Relaxed structures from a DFT study of C substituting for Si at the (211) twin boundary in C11b WSi2

They can include metastable forms and reference structures, such as a clean host or a free molecule. Learned potentials proposed many of the starting structures, and made any amorphous part.

A periodic cell (1 C, 107 Si and 54 W atoms), relaxed in r2SCAN with the first 27 atoms held:
162
Lattice="9.3358 3.9674 0 -2.8725 7.9348 0 0 0 25.8618" pbc="T T T"
W 0.801 2.884 0
Si 3.208 4.11 0
Si 0.976 5.38 0
Si 8.158 5.38 0
W 2.955 6.852 0
Si -1.82 8.077 0
Si 5.362 8.077 0
Si 3.13 9.347 0
W 5.109 10.819 0
Si 2.856 1.69 1.214
Si 5.011 5.657 1.214
Si 7.165 9.625 1.214
W 5.042 3.079 1.57
W 0.015 7.047 1.57
W 7.197 7.046 1.57
Si 0.013 4.447 1.991
Si 7.195 4.447 1.991
Si 2.168 8.414 1.991
Si 0.013 4.447 23.871
Si 7.195 4.447 23.871
Si 2.168 8.414 23.871
W 5.042 3.079 24.292
W 0.015 7.047 24.292
W 7.197 7.046 24.292
Si 2.856 1.69 24.648
Si 5.011 5.657 24.648
Si 7.165 9.625 24.648
Si 0.045 1.91 2.451
Si 2.2 5.878 2.451
Si 4.353 9.845 2.453
W 2.156 3.319 2.959
W 4.313 7.287 2.965
W 6.466 11.253 2.96
Si 4.302 4.716 3.433
Si -0.725 8.684 3.432
Si 6.457 8.684 3.432
Si 4.335 2.184 3.868
Si -0.692 6.15 3.87
Si 6.491 6.15 3.868
W -0.696 3.578 4.348
W 6.488 3.579 4.347
W 1.458 7.547 4.348
Si 8.64 4.995 4.848
Si 1.459 4.997 4.851
Si 3.61 8.961 4.857
Si 1.476 2.454 5.277
Si 3.628 6.423 5.28
Si 5.783 10.388 5.279
W 3.627 3.855 5.775
W -1.402 7.817 5.774
W 5.789 7.822 5.79
Si -1.397 5.252 6.248
Si 5.78 5.255 6.244
Si 0.75 9.222 6.245
Si 5.787 2.717 6.706
Si 0.765 6.685 6.716
Si 7.947 6.68 6.71
W 0.756 4.117 7.178
W 7.942 4.114 7.173
W 2.91 8.082 7.183
Si 0.761 1.541 7.674
Si 2.912 5.534 7.673
Si 5.067 9.479 7.68
Si 2.922 2.974 8.124
Si -2.089 6.934 8.115
Si 5.075 6.943 8.116
W 5.082 4.397 8.593
W 0.044 8.358 8.582
W 7.258 8.356 8.649
Si 0.074 5.796 9.087
Si 7.235 5.78 9.085
Si 2.206 9.749 9.055
Si 0.089 3.222 9.51
Si 7.265 3.247 9.518
Si 2.184 7.194 9.643
W 0.077 0.652 9.988
W 2.217 4.642 9.992
W 4.377 8.614 9.995
Si 2.173 2.077 10.496
Si 4.314 6.062 10.49
Si 6.489 10.013 10.522
Si 4.365 3.485 10.914
Si -0.544 7.459 10.965
Si 6.511 7.473 10.97
W 1.497 8.934 11.34
W 6.508 4.887 11.376
W -0.472 4.857 11.452
Si -0.634 2.272 11.728
Si 3.678 10.263 11.713
C 1.499 5.042 11.989
Si 3.224 7.744 12.751
Si 3.337 2.539 12.883
W 3.445 5.019 12.869
Si -1.7 6.505 12.873
Si 5.444 6.513 12.928
W 5.641 9.008 12.94
W 1.342 1.075 12.966
Si 8.287 3.81 13.005
Si 1.123 3.657 13.362
Si 1.37 6.247 13.931
Si 8.52 6.214 14.146
Si 3.537 10.151 14.123
W -0.822 4.836 14.52
W 6.404 4.822 14.505
W 1.352 8.788 14.47
Si 4.257 3.458 14.903
Si -0.788 7.42 14.917
Si 6.389 7.434 14.928
Si 2.092 2.019 15.383
Si 4.224 5.999 15.355
Si 6.364 9.978 15.379
W 2.094 4.591 15.796
W -0.04 0.631 15.88
W 4.266 8.557 15.884
Si 7.151 3.192 16.346
Si 2.115 7.151 16.29
Si -0.044 3.194 16.365
Si -0.052 5.74 16.777
Si 7.121 5.732 16.794
Si 2.094 9.688 16.773
W 4.967 4.338 17.258
W -0.045 8.302 17.268
W 7.131 8.307 17.279
Si 2.829 2.936 17.743
Si -2.192 6.896 17.763
Si 4.986 6.893 17.761
Si 0.673 1.501 18.195
Si 2.824 5.473 18.185
Si 4.976 9.437 18.192
W 0.685 4.08 18.681
W 7.856 4.076 18.691
W 2.827 8.04 18.676
Si 5.71 2.678 19.154
Si 0.686 6.649 19.153
Si 7.866 6.647 19.162
Si -1.473 5.219 19.621
Si 5.708 5.217 19.62
Si 0.681 9.186 19.615
W 3.563 3.82 20.082
W -1.464 7.788 20.089
W 5.715 7.787 20.09
Si 1.418 2.426 20.587
Si 3.57 6.393 20.583
Si 5.725 10.359 20.589
Si 1.407 4.971 21.014
Si 8.588 4.97 21.016
Si 3.558 8.935 21.009
W -0.738 3.558 21.513
W 6.441 3.556 21.513
W 1.415 7.525 21.512
Si 4.298 2.165 21.996
Si -0.729 6.132 21.998
Si 6.452 6.131 21.997
Si 4.27 4.7 22.432
Si -0.755 8.668 22.434
Si 6.425 8.667 22.435
W 2.13 3.304 22.898
W 4.283 7.27 22.897
W 6.438 11.239 22.899
Si 0.026 1.9 23.41
Si 2.179 5.867 23.409
Si 4.333 9.834 23.408

A periodic cell (1 C, 107 Si and 54 W atoms), relaxed in r2SCAN with the first 27 atoms held:
162
Lattice="9.3358 3.9674 0 -2.8725 7.9348 0 0 0 25.8618" pbc="T T T"
W 0.801 2.884 0
Si 3.208 4.11 0
Si 0.976 5.38 0
Si 8.158 5.38 0
W 2.955 6.852 0
Si -1.82 8.077 0
Si 5.362 8.077 0
Si 3.13 9.347 0
W 5.109 10.819 0
Si 2.856 1.69 1.214
Si 5.011 5.657 1.214
Si 7.165 9.625 1.214
W 5.042 3.079 1.57
W 0.015 7.047 1.57
W 7.197 7.046 1.57
Si 0.013 4.447 1.991
Si 7.195 4.447 1.991
Si 2.168 8.414 1.991
Si 0.013 4.447 23.871
Si 7.195 4.447 23.871
Si 2.168 8.414 23.871
W 5.042 3.079 24.292
W 0.015 7.047 24.292
W 7.197 7.046 24.292
Si 2.856 1.69 24.648
Si 5.011 5.657 24.648
Si 7.165 9.625 24.648
Si 0.034 1.905 2.452
Si 2.189 5.872 2.452
Si 4.343 9.84 2.452
W 2.143 3.312 2.964
W 4.297 7.279 2.964
W 6.452 11.247 2.964
Si 4.287 4.708 3.43
Si -0.74 8.676 3.429
Si 6.44 8.675 3.429
Si 4.315 2.174 3.868
Si -0.711 6.141 3.867
Si 6.469 6.14 3.868
W -0.718 3.569 4.349
W 6.463 3.568 4.35
W 1.436 7.536 4.349
Si 1.431 4.983 4.849
Si 8.612 4.983 4.848
Si 3.585 8.95 4.85
Si 1.445 2.44 5.277
Si 3.599 6.407 5.278
Si 5.753 10.374 5.276
W 3.593 3.835 5.779
W -1.431 7.804 5.779
W 5.749 7.802 5.776
Si -1.438 5.235 6.244
Si 0.717 9.203 6.247
Si 5.739 5.231 6.254
Si 5.749 2.697 6.712
Si 0.724 6.665 6.707
Si 7.904 6.665 6.706
W 0.718 4.097 7.177
W 7.899 4.096 7.175
W 2.87 8.064 7.178
Si 0.713 1.526 7.678
Si 2.869 5.49 7.679
Si 5.021 9.459 7.674
Si 2.886 2.951 8.113
Si -2.146 6.92 8.102
Si 5.037 6.911 8.101
W 5.027 4.359 8.607
W 0.011 8.332 8.608
W 7.183 8.332 8.598
Si -0.002 5.761 9.082
Si 7.176 5.756 9.082
Si 2.147 9.731 9.104
Si 0.023 3.229 9.526
Si 7.199 3.224 9.519
Si 2.186 7.19 9.52
W 0.009 0.655 9.992
W 2.174 4.617 10.001
W 4.321 8.579 9.986
Si 2.114 2.07 10.495
Si 4.288 6.008 10.487
Si 6.439 9.994 10.488
Si 6.464 7.448 10.951
Si -0.708 7.474 10.95
Si 4.233 3.434 11.096
W 6.443 4.841 11.37
W -0.737 4.873 11.369
W 1.402 8.864 11.438
Si 1.452 6.243 11.73
Si 3.62 10.205 11.717
Si -0.687 2.292 11.751
W 1.548 1.174 12.93
C 3.526 2.329 12.931
Si 1.156 3.806 12.93
Si 8.271 3.812 12.931
W 3.501 5.038 12.931
Si 5.475 6.51 12.931
Si -1.692 6.572 12.931
Si 3.288 7.783 12.932
W 5.682 9.012 12.931
Si -0.687 2.291 14.111
Si 1.451 6.243 14.132
Si 3.619 10.206 14.145
W 1.401 8.864 14.423
W 6.442 4.841 14.493
W -0.738 4.872 14.493
Si 4.233 3.435 14.766
Si 6.463 7.448 14.911
Si -0.709 7.474 14.911
Si 2.113 2.07 15.368
Si 4.287 6.008 15.375
Si 6.438 9.994 15.374
W 0.008 0.655 15.87
W 2.173 4.617 15.861
W 4.321 8.579 15.876
Si 0.023 3.229 16.336
Si 7.199 3.224 16.343
Si 2.186 7.19 16.343
Si -0.002 5.761 16.779
Si 7.176 5.756 16.78
Si 2.147 9.731 16.757
W 5.026 4.359 17.254
W 0.01 8.332 17.254
W 7.183 8.331 17.264
Si 2.886 2.951 17.749
Si -2.146 6.919 17.76
Si 5.036 6.911 17.761
Si 0.713 1.526 18.185
Si 2.869 5.49 18.183
Si 5.021 9.459 18.188
W 0.718 4.097 18.685
W 7.9 4.096 18.687
W 2.87 8.064 18.684
Si 5.749 2.697 19.15
Si 0.724 6.665 19.155
Si 7.904 6.665 19.156
Si -1.438 5.234 19.618
Si 5.74 5.23 19.608
Si 0.717 9.203 19.615
W 3.593 3.835 20.083
W -1.431 7.804 20.082
W 5.749 7.802 20.085
Si 1.445 2.44 20.584
Si 3.599 6.407 20.584
Si 5.753 10.374 20.585
Si 1.432 4.983 21.013
Si 8.612 4.983 21.014
Si 3.585 8.95 21.012
W -0.718 3.569 21.513
W 6.463 3.568 21.512
W 1.437 7.536 21.513
Si 4.316 2.173 21.994
Si -0.711 6.141 21.995
Si 6.47 6.14 21.994
Si 4.287 4.708 22.431
Si -0.74 8.676 22.432
Si 6.441 8.675 22.433
W 2.143 3.312 22.898
W 4.297 7.279 22.898
W 6.452 11.247 22.898
Si 0.035 1.905 23.41
Si 2.189 5.872 23.41
Si 4.343 9.84 23.409

A periodic cell (1 C, 107 Si and 54 W atoms), relaxed in r2SCAN with the first 27 atoms held:
162
Lattice="9.3358 3.9674 0 -2.8725 7.9348 0 0 0 25.8618" pbc="T T T"
W 0.801 2.884 0
Si 3.208 4.11 0
Si 0.976 5.38 0
Si 8.158 5.38 0
W 2.955 6.852 0
Si -1.82 8.077 0
Si 5.362 8.077 0
Si 3.13 9.347 0
W 5.109 10.819 0
Si 2.856 1.69 1.214
Si 5.011 5.657 1.214
Si 7.165 9.625 1.214
W 5.042 3.079 1.57
W 0.015 7.047 1.57
W 7.197 7.046 1.57
Si 0.013 4.447 1.991
Si 7.195 4.447 1.991
Si 2.168 8.414 1.991
Si 0.013 4.447 23.871
Si 7.195 4.447 23.871
Si 2.168 8.414 23.871
W 5.042 3.079 24.292
W 0.015 7.047 24.292
W 7.197 7.046 24.292
Si 2.856 1.69 24.648
Si 5.011 5.657 24.648
Si 7.165 9.625 24.648
Si 0.035 1.905 2.448
Si 2.19 5.872 2.447
Si 4.344 9.84 2.448
W 2.145 3.314 2.958
W 4.298 7.28 2.957
W 6.453 11.248 2.958
Si 4.287 4.71 3.426
Si -0.74 8.677 3.425
Si 6.441 8.677 3.426
Si 4.317 2.174 3.864
Si -0.711 6.141 3.864
Si 6.47 6.141 3.865
W -0.717 3.569 4.342
W 6.464 3.569 4.342
W 1.437 7.537 4.341
Si 1.432 4.985 4.843
Si 8.613 4.985 4.844
Si 3.586 8.952 4.845
Si 1.446 2.441 5.27
Si 3.6 6.408 5.271
Si 5.753 10.375 5.271
W 3.595 3.837 5.768
W -1.431 7.805 5.768
W 5.749 7.803 5.766
Si -1.44 5.235 6.237
Si 5.744 5.235 6.239
Si 0.717 9.204 6.236
Si 5.749 2.7 6.708
Si 0.726 6.668 6.699
Si 7.901 6.665 6.704
W 0.716 4.099 7.161
W 7.899 4.098 7.162
W 2.869 8.064 7.163
Si 0.714 1.529 7.662
Si 2.87 5.495 7.67
Si 5.022 9.463 7.665
Si 2.883 2.953 8.097
Si -2.151 6.916 8.092
Si 5.036 6.909 8.098
W 5.029 4.362 8.592
W 0.006 8.339 8.589
W 7.182 8.327 8.59
Si -0.008 5.76 9.056
Si 7.171 5.756 9.084
Si 2.155 9.73 9.081
Si 0.023 3.222 9.508
Si 7.204 3.22 9.526
Si 2.196 7.193 9.52
W 4.33 8.587 9.945
W 0.019 0.659 9.964
W 2.169 4.617 9.968
Si 2.134 2.057 10.493
Si 4.277 6.037 10.542
Si 6.422 9.997 10.486
Si -0.753 7.463 10.923
Si 4.318 3.481 10.95
Si 6.438 7.445 10.97
W -0.743 4.851 11.348
W 6.46 4.833 11.378
W 1.417 8.793 11.401
Si -0.712 2.266 11.71
Si 1.344 6.199 11.658
Si 3.632 10.135 11.733
W 1.326 1.084 12.931
Si 3.291 2.569 12.931
Si 1.083 3.838 12.93
Si 8.269 3.779 12.932
W 3.505 5.037 12.931
Si -1.683 6.527 12.931
Si 5.369 6.577 12.931
C 2.079 7.294 12.931
W 5.751 9.059 12.931
Si 3.631 10.134 14.129
Si -0.712 2.266 14.152
Si 1.344 6.199 14.204
W 6.46 4.833 14.484
W -0.743 4.851 14.514
W 1.416 8.793 14.462
Si 4.318 3.48 14.912
Si 6.438 7.445 14.892
Si -0.753 7.462 14.94
Si 4.277 6.037 15.321
Si 2.134 2.057 15.37
Si 6.421 9.996 15.375
W 0.019 0.659 15.897
W 2.169 4.617 15.894
W 4.329 8.587 15.917
Si 7.204 3.22 16.337
Si 2.195 7.193 16.343
Si 0.023 3.222 16.354
Si -0.008 5.76 16.806
Si 7.17 5.756 16.778
Si 2.155 9.73 16.781
W 5.029 4.362 17.27
W 0.006 8.338 17.273
W 7.182 8.327 17.272
Si 2.883 2.953 17.765
Si -2.151 6.916 17.77
Si 5.036 6.909 17.764
Si 0.713 1.529 18.199
Si 2.87 5.495 18.192
Si 5.022 9.462 18.197
W 0.716 4.099 18.701
W 7.899 4.098 18.7
W 2.869 8.064 18.699
Si 5.749 2.7 19.154
Si 0.726 6.668 19.164
Si 7.901 6.665 19.158
Si -1.44 5.234 19.624
Si 5.744 5.234 19.623
Si 0.717 9.204 19.626
W 3.595 3.837 20.094
W -1.431 7.805 20.094
W 5.749 7.803 20.096
Si 1.446 2.441 20.592
Si 3.6 6.408 20.591
Si 5.753 10.375 20.591
Si 1.432 4.985 21.019
Si 8.613 4.985 21.018
Si 3.586 8.952 21.017
W -0.717 3.569 21.52
W 6.464 3.569 21.52
W 1.437 7.537 21.522
Si 4.317 2.174 21.998
Si -0.711 6.141 21.998
Si 6.47 6.141 21.997
Si 4.287 4.71 22.436
Si -0.74 8.677 22.436
Si 6.441 8.677 22.436
W 2.145 3.313 22.904
W 4.298 7.28 22.905
W 6.453 11.248 22.904
Si 0.036 1.905 23.413
Si 2.191 5.872 23.414
Si 4.345 9.84 23.414

A periodic cell (1 C, 107 Si and 54 W atoms), relaxed in r2SCAN with the first 27 atoms held:
162
Lattice="9.3358 3.9674 0 -2.8725 7.9348 0 0 0 25.8618" pbc="T T T"
W 0.801 2.884 0
Si 3.208 4.11 0
Si 0.976 5.38 0
Si 8.158 5.38 0
W 2.955 6.852 0
Si -1.82 8.077 0
Si 5.362 8.077 0
Si 3.13 9.347 0
W 5.109 10.819 0
Si 2.856 1.69 1.214
Si 5.011 5.657 1.214
Si 7.165 9.625 1.214
W 5.042 3.079 1.57
W 0.015 7.047 1.57
W 7.197 7.046 1.57
Si 0.013 4.447 1.991
Si 7.195 4.447 1.991
Si 2.168 8.414 1.991
Si 0.013 4.447 23.871
Si 7.195 4.447 23.871
Si 2.168 8.414 23.871
W 5.042 3.079 24.292
W 0.015 7.047 24.292
W 7.197 7.046 24.292
Si 2.856 1.69 24.648
Si 5.011 5.657 24.648
Si 7.165 9.625 24.648
Si 0.044 1.9 2.45
Si 4.352 9.835 2.449
Si 2.196 5.868 2.452
W 2.153 3.308 2.958
W 4.308 7.275 2.958
W 6.463 11.243 2.955
Si 4.298 4.703 3.432
Si -0.726 8.671 3.434
Si 6.454 8.671 3.43
Si 4.329 2.164 3.87
Si -0.696 6.132 3.869
Si 6.486 6.132 3.867
W -0.699 3.558 4.34
W 6.482 3.558 4.339
W 1.454 7.526 4.341
Si 8.636 4.971 4.846
Si 3.605 8.94 4.848
Si 1.451 4.972 4.851
Si 1.468 2.426 5.28
Si 3.62 6.393 5.278
Si 5.78 10.361 5.275
W 3.619 3.823 5.766
W -1.41 7.786 5.765
W 5.777 7.788 5.766
Si -1.409 5.221 6.249
Si 5.772 5.218 6.243
Si 0.738 9.188 6.261
Si 5.778 2.682 6.704
Si 0.751 6.64 6.712
Si 7.939 6.64 6.703
W 0.745 4.079 7.169
W 7.933 4.073 7.155
W 2.909 8.045 7.161
Si 0.754 1.498 7.674
Si 2.894 5.473 7.678
Si 5.063 9.444 7.663
Si 2.91 2.92 8.12
Si -2.068 6.897 8.136
Si 5.066 6.892 8.099
W 5.07 4.351 8.586
W 0.065 8.317 8.554
W 7.216 8.292 8.578
Si 7.24 5.722 9.087
Si 0.017 5.752 9.137
Si 2.191 9.716 9.066
Si 0.1 3.16 9.524
Si 7.245 3.201 9.52
Si 2.163 7.186 9.519
W 0.044 0.593 9.956
W 2.212 4.573 9.976
W 4.369 8.566 9.959
Si 6.499 9.947 10.404
Si 2.183 1.895 10.522
Si 4.292 6.002 10.477
Si 4.323 3.459 10.941
Si 6.468 7.409 10.945
W -0.707 4.675 11.365
W 6.462 4.821 11.378
W 1.556 8.843 11.383
Si -0.692 2.197 11.688
Si 1.589 6.279 11.689
Si 3.656 10.194 11.704
Si -1.712 6.82 12.349
C 0.017 6.074 12.706
Si 3.335 2.521 12.893
Si 1.174 3.756 12.947
W 3.503 5.047 12.944
Si 5.478 6.533 12.905
W 5.702 9.052 12.944
Si 8.261 3.823 13.041
Si 3.289 7.783 13.03
W 1.255 1.188 13.052
Si 1.387 6.305 14.11
Si 3.569 10.233 14.144
Si -0.743 2.312 14.156
W -0.778 4.878 14.426
W 6.402 4.874 14.508
W 1.398 8.843 14.529
Si 4.255 3.501 14.916
Si -0.826 7.508 14.912
Si 6.431 7.483 14.9
Si 6.41 10.033 15.294
Si 2.092 2.094 15.385
Si 4.235 6.043 15.363
W -0.04 0.681 15.908
W 2.127 4.653 15.885
W 4.284 8.598 15.869
Si -0.02 3.271 16.327
Si 7.18 3.238 16.351
Si 2.139 7.21 16.364
Si -0.034 5.787 16.777
Si 7.137 5.785 16.787
Si 2.121 9.747 16.796
W 4.998 4.38 17.277
W -0.036 8.354 17.278
W 7.151 8.361 17.261
Si 2.846 2.975 17.76
Si -2.184 6.938 17.752
Si 5.005 6.938 17.758
Si 0.682 1.552 18.199
Si 2.842 5.511 18.195
Si 4.995 9.478 18.189
W 0.689 4.118 18.695
W 7.869 4.114 18.701
W 2.848 8.081 18.7
Si 5.726 2.714 19.16
Si 0.696 6.682 19.158
Si 7.879 6.687 19.153
Si -1.461 5.253 19.616
Si 5.721 5.251 19.623
Si 0.693 9.219 19.624
W 3.574 3.85 20.096
W -1.453 7.819 20.092
W 5.729 7.819 20.088
Si 1.427 2.454 20.589
Si 3.583 6.419 20.591
Si 5.737 10.388 20.588
Si 1.415 4.995 21.016
Si 8.597 4.996 21.017
Si 3.571 8.963 21.019
W -0.731 3.579 21.518
W 6.45 3.578 21.52
W 1.424 7.546 21.518
Si 4.305 2.181 21.998
Si -0.722 6.149 21.997
Si 6.46 6.149 21.997
Si 4.277 4.716 22.436
Si -0.75 8.683 22.434
Si 6.432 8.683 22.434
W 2.137 3.318 22.904
W 4.292 7.285 22.903
W 6.445 11.252 22.903
Si 0.03 1.91 23.411
Si 2.184 5.877 23.411
Si 4.339 9.844 23.412

A periodic cell (108 Si and 54 W atoms), relaxed in r2SCAN with the first 27 atoms held:
162
Lattice="9.3358 3.9674 0 -2.8725 7.9348 0 0 0 25.8618" pbc="T T T"
W 0.801 2.884 0
Si 3.208 4.11 0
Si 0.976 5.38 0
Si 8.158 5.38 0
W 2.955 6.852 0
Si -1.82 8.077 0
Si 5.362 8.077 0
Si 3.13 9.347 0
W 5.109 10.819 0
Si 2.856 1.69 1.214
Si 5.011 5.657 1.214
Si 7.165 9.625 1.214
W 5.042 3.079 1.57
W 0.015 7.047 1.57
W 7.197 7.046 1.57
Si 0.013 4.447 1.991
Si 7.195 4.447 1.991
Si 2.168 8.414 1.991
Si 0.013 4.447 23.871
Si 7.195 4.447 23.871
Si 2.168 8.414 23.871
W 5.042 3.079 24.292
W 0.015 7.047 24.292
W 7.197 7.046 24.292
Si 2.856 1.69 24.648
Si 5.011 5.657 24.648
Si 7.165 9.625 24.648
Si 0.039 1.901 2.442
Si 2.19 5.868 2.446
Si 4.346 9.835 2.442
W 6.455 11.244 2.948
W 2.146 3.309 2.954
W 4.299 7.275 2.95
Si 4.287 4.704 3.423
Si -0.736 8.674 3.423
Si 6.443 8.672 3.419
Si 4.317 2.166 3.862
Si -0.707 6.135 3.86
Si 6.473 6.133 3.857
W -0.712 3.559 4.331
W 6.468 3.558 4.333
W 1.44 7.528 4.335
Si 1.435 4.975 4.841
Si 8.62 4.972 4.831
Si 3.587 8.94 4.833
Si 1.449 2.432 5.271
Si 3.602 6.395 5.264
Si 5.761 10.364 5.258
W 5.754 7.79 5.748
W 3.602 3.826 5.757
W -1.431 7.792 5.75
Si -1.429 5.223 6.227
Si 5.751 5.22 6.226
Si 0.714 9.189 6.247
Si 5.752 2.684 6.686
Si 0.726 6.641 6.697
Si 7.919 6.639 6.673
W 7.907 4.079 7.145
W 0.72 4.087 7.161
W 2.882 8.045 7.152
Si 5.022 9.443 7.625
Si 0.724 1.517 7.662
Si 2.867 5.474 7.662
Si 2.884 2.924 8.088
Si -2.088 6.927 8.076
Si 5.039 6.89 8.07
W 0.029 8.327 8.537
W 7.189 8.279 8.532
W 5.042 4.351 8.579
Si 7.202 5.739 9.072
Si 2.151 9.71 9.056
Si -0.024 5.781 9.163
Si 0.04 3.217 9.525
Si 7.176 3.22 9.502
Si 2.127 7.184 9.484
W 4.318 8.558 9.939
W -0.02 0.627 9.957
W 2.191 4.565 9.965
Si 6.379 9.897 10.153
Si 2.155 1.919 10.472
Si 4.31 6.003 10.464
Si 4.316 3.455 10.927
Si 6.46 7.446 10.942
W -0.78 4.836 11.386
W 6.458 4.841 11.387
W 1.482 8.815 11.387
Si -0.722 2.28 11.712
Si 1.705 6.234 11.661
Si 3.608 10.187 11.703
Si -2.186 6.982 11.918
Si -0.115 6.931 12.807
Si 3.345 2.568 12.919
Si 1.107 3.822 12.898
W 3.561 5.047 12.948
Si 5.514 6.54 12.935
W 5.65 9.054 12.949
W 1.345 1.143 13.002
Si 3.34 7.837 12.957
Si 8.248 3.836 13.239
Si -0.716 2.344 14.142
Si 1.642 6.234 14.173
Si 3.568 10.213 14.173
W -0.724 4.907 14.494
W 6.409 4.882 14.544
W 1.417 8.83 14.516
Si 4.285 3.489 14.945
Si 6.461 7.502 14.918
Si -0.845 7.449 15.022
Si 6.418 10.02 15.29
Si 2.119 2.08 15.398
Si 4.279 6.05 15.411
W -0.028 0.674 15.872
W 2.17 4.631 15.932
W 4.314 8.602 15.904
Si 0.006 3.267 16.336
Si 7.194 3.232 16.384
Si 2.165 7.212 16.387
Si -0.004 5.775 16.801
Si 7.155 5.788 16.808
Si 2.144 9.74 16.813
W 5.021 4.375 17.298
W -0.011 8.348 17.286
W 7.173 8.354 17.279
Si 2.872 2.96 17.792
Si -2.169 6.932 17.768
Si 5.027 6.936 17.784
Si 0.697 1.542 18.207
Si 2.865 5.507 18.221
Si 5.017 9.474 18.208
W 0.708 4.108 18.705
W 7.891 4.114 18.708
W 2.863 8.079 18.715
Si 5.744 2.711 19.178
Si 0.714 6.676 19.176
Si 7.895 6.684 19.166
Si -1.445 5.249 19.631
Si 5.737 5.248 19.64
Si 0.71 9.213 19.646
W 3.589 3.846 20.107
W -1.438 7.815 20.098
W 5.743 7.817 20.102
Si 1.438 2.45 20.6
Si 3.595 6.417 20.605
Si 5.749 10.386 20.6
Si 1.426 4.991 21.028
Si 8.608 4.994 21.027
Si 3.583 8.96 21.032
W -0.722 3.577 21.524
W 6.461 3.577 21.526
W 1.434 7.543 21.527
Si 4.313 2.179 22.007
Si -0.714 6.148 22.004
Si 6.468 6.148 22.005
Si 4.283 4.715 22.445
Si -0.745 8.682 22.441
Si 6.439 8.683 22.442
W 2.142 3.317 22.909
W 4.298 7.285 22.91
W 6.452 11.252 22.908
Si 0.034 1.908 23.42
Si 2.189 5.875 23.421
Si 4.345 9.843 23.422

A periodic cell (1 C, 107 Si and 54 W atoms), relaxed in r2SCAN with the first 27 atoms held:
162
Lattice="9.3358 3.9674 0 -2.8725 7.9348 0 0 0 25.8618" pbc="T T T"
W 0.801 2.884 0
Si 3.208 4.11 0
Si 0.976 5.38 0
Si 8.158 5.38 0
W 2.955 6.852 0
Si -1.82 8.077 0
Si 5.362 8.077 0
Si 3.13 9.347 0
W 5.109 10.819 0
Si 2.856 1.69 1.214
Si 5.011 5.657 1.214
Si 7.165 9.625 1.214
W 5.042 3.079 1.57
W 0.015 7.047 1.57
W 7.197 7.046 1.57
Si 0.013 4.447 1.991
Si 7.195 4.447 1.991
Si 2.168 8.414 1.991
Si 0.013 4.447 23.871
Si 7.195 4.447 23.871
Si 2.168 8.414 23.871
W 5.042 3.079 24.292
W 0.015 7.047 24.292
W 7.197 7.046 24.292
Si 2.856 1.69 24.648
Si 5.011 5.657 24.648
Si 7.165 9.625 24.648
Si 0.033 1.905 2.448
Si 2.187 5.873 2.451
Si 4.34 9.84 2.452
W 2.14 3.313 2.963
W 4.293 7.279 2.967
W 6.45 11.247 2.963
Si 4.281 4.712 3.43
Si -0.743 8.677 3.426
Si 6.436 8.676 3.425
Si 4.311 2.179 3.865
Si -0.714 6.141 3.864
Si 6.464 6.142 3.864
W -0.726 3.569 4.343
W 6.458 3.571 4.346
W 1.436 7.541 4.355
Si 8.608 4.984 4.842
Si 1.426 4.986 4.851
Si 3.578 8.954 4.853
Si 1.438 2.441 5.271
Si 3.587 6.411 5.289
Si 5.75 10.376 5.271
W 3.584 3.845 5.782
W -1.433 7.806 5.777
W 5.735 7.808 5.775
Si -1.442 5.237 6.24
Si 5.733 5.243 6.239
Si 0.707 9.206 6.23
Si 5.745 2.704 6.69
Si 0.719 6.659 6.708
Si 7.899 6.664 6.699
W 0.701 4.088 7.159
W 7.894 4.095 7.166
W 2.843 8.068 7.229
Si 0.712 1.523 7.664
Si 2.83 5.511 7.746
Si 5.02 9.464 7.667
Si 2.858 2.949 8.085
Si -2.132 6.917 8.101
Si 5.021 6.925 8.098
W 5.027 4.386 8.578
W 0.051 8.322 8.601
W 7.175 8.339 8.595
Si 2.137 9.865 9.047
Si 0.056 5.756 9.088
Si 7.162 5.763 9.067
C 2.155 7.919 9.376
Si 0.009 3.211 9.502
Si 7.208 3.23 9.51
W 0.01 0.643 9.967
W 2.157 4.518 9.997
W 4.254 8.579 9.968
Si 2.108 2.049 10.491
Si 4.175 6.035 10.452
Si 6.422 9.993 10.483
Si 4.297 3.491 10.94
Si -0.728 7.434 10.938
Si 6.433 7.454 10.932
W 6.429 4.86 11.349
W 1.432 8.806 11.293
W -0.746 4.837 11.355
Si 1.523 6.275 11.551
Si -0.715 2.267 11.714
Si 3.611 10.229 11.725
W 1.367 1.068 12.921
Si 3.344 2.538 12.914
Si 1.125 3.836 12.85
Si 8.29 3.825 12.921
W 3.516 5.03 12.934
Si -1.684 6.51 12.924
Si 5.48 6.519 12.925
Si 3.254 7.772 12.875
W 5.666 9.014 12.914
Si -0.677 2.275 14.13
Si 1.469 6.216 14.086
Si 3.612 10.204 14.13
W -0.713 4.845 14.483
W 6.459 4.853 14.491
W 1.438 8.805 14.467
Si 4.305 3.479 14.905
Si -0.712 7.442 14.906
Si 6.464 7.449 14.908
Si 2.132 2.053 15.36
Si 4.284 6.023 15.369
Si 6.442 9.988 15.361
W 0.024 0.647 15.876
W 2.178 4.616 15.882
W 4.331 8.584 15.879
Si 0.039 3.219 16.34
Si 7.216 3.219 16.341
Si 2.186 7.18 16.329
Si 0.008 5.753 16.777
Si 7.187 5.755 16.781
Si 2.159 9.718 16.776
W 5.039 4.359 17.261
W 0.013 8.327 17.256
W 7.193 8.328 17.261
Si 2.888 2.946 17.758
Si -2.138 6.912 17.759
Si 5.042 6.912 17.761
Si 0.72 1.521 18.187
Si 2.874 5.489 18.186
Si 5.029 9.456 18.188
W 0.723 4.092 18.691
W 7.905 4.093 18.691
W 2.877 8.059 18.689
Si 5.756 2.694 19.155
Si 0.73 6.662 19.155
Si 7.911 6.662 19.156
Si -1.432 5.231 19.619
Si 5.749 5.231 19.619
Si 0.722 9.198 19.617
W 3.6 3.833 20.086
W -1.426 7.8 20.085
W 5.755 7.801 20.086
Si 1.449 2.438 20.586
Si 3.604 6.405 20.586
Si 5.758 10.373 20.587
Si 1.436 4.981 21.014
Si 8.617 4.981 21.014
Si 3.589 8.948 21.013
W -0.714 3.566 21.516
W 6.467 3.566 21.515
W 1.44 7.534 21.515
Si 4.319 2.172 21.995
Si -0.708 6.139 21.996
Si 6.473 6.139 21.996
Si 4.289 4.707 22.433
Si -0.738 8.675 22.433
Si 6.443 8.675 22.433
W 2.145 3.311 22.9
W 4.3 7.278 22.9
W 6.454 11.246 22.9
Si 0.036 1.904 23.411
Si 2.191 5.872 23.411
Si 4.345 9.839 23.411
